Relaxed structures: Ba2SrSb2

In Ba2SrSb2, every Sr atom was replaced by Mg or Ca. Each began in the structure of Ba2SrSb2, and the atoms and the lattice relaxed within its symmetry.

Ba2SrSb2 (P-3m1), relaxed in vdW-DF-cx (SIESTA):
{"group": "P-3m1", "cell": {"a": 5.749, "c": 7.285}, "sites": [["Ba", "2d", "1/3", "2/3", 0.303], ["Sb", "2d", "1/3", "2/3", 0.7951], ["Sr", "1a", 0, 0, 0]]}

Ba2MgSb2 (P-3m1), unstable to distortion according to a learned potential, relaxed in LDA (VASP):
{"group": "P-3m1", "cell": {"a": 5.472, "c": 7.057}, "sites": [["Ba", "2d", "1/3", "2/3", 0.2915], ["Mg", "1a", 0, 0, 0], ["Sb", "2d", "1/3", "2/3", 0.809]]}

Ba2MgSb2 (P-3m1), unstable to distortion according to a learned potential, relaxed in r2SCAN-L (VASP):
{"group": "P-3m1", "cell": {"a": 5.598, "c": 7.226}, "sites": [["Ba", "2d", "1/3", "2/3", 0.2892], ["Mg", "1a", 0, 0, 0], ["Sb", "2d", "1/3", "2/3", 0.8041]]}

Ba2MgSb2 (P-3m1), unstable to distortion according to a learned potential, relaxed in vdW-DF-cx (SIESTA):
{"group": "P-3m1", "cell": {"a": 5.594, "c": 7.154}, "sites": [["Ba", "2d", "1/3", "2/3", 0.2908], ["Mg", "1a", 0, 0, 0], ["Sb", "2d", "1/3", "2/3", 0.8033]]}

Ba2CaSb2 (P-3m1), relaxed in vdW-DF-cx (SIESTA):
{"group": "P-3m1", "cell": {"a": 5.642, "c": 7.273}, "sites": [["Ba", "2d", "1/3", "2/3", 0.3039], ["Ca", "1a", 0, 0, 0], ["Sb", "2d", "1/3", "2/3", 0.8039]]}

Ba2CaSb2 (P-3m1), held on the lattice of Ba2SrSb2, relaxed in LDA (VASP):
{"group": "P-3m1", "cell": {"a": 5.673, "c": 7.128}, "sites": [["Ba", "2d", "1/3", "2/3", 0.2966], ["Ca", "1a", 0, 0, 0], ["Sb", "2d", "1/3", "2/3", 0.8033]]}

Ba2CaSb2 (P-3m1), held on the lattice of Ba2SrSb2, relaxed in r2SCAN-L (VASP):
{"group": "P-3m1", "cell": {"a": 5.772, "c": 7.368}, "sites": [["Ba", "2d", "1/3", "2/3", 0.298], ["Ca", "1a", 0, 0, 0], ["Sb", "2d", "1/3", "2/3", 0.8007]]}

Ba2CaSb2 (P-3m1), held on the lattice of Ba2SrSb2, relaxed in vdW-DF-cx (SIESTA):
{"group": "P-3m1", "cell": {"a": 5.748, "c": 7.288}, "sites": [["Ba", "2d", "1/3", "2/3", 0.2979], ["Ca", "1a", 0, 0, 0], ["Sb", "2d", "1/3", "2/3", 0.8001]]}
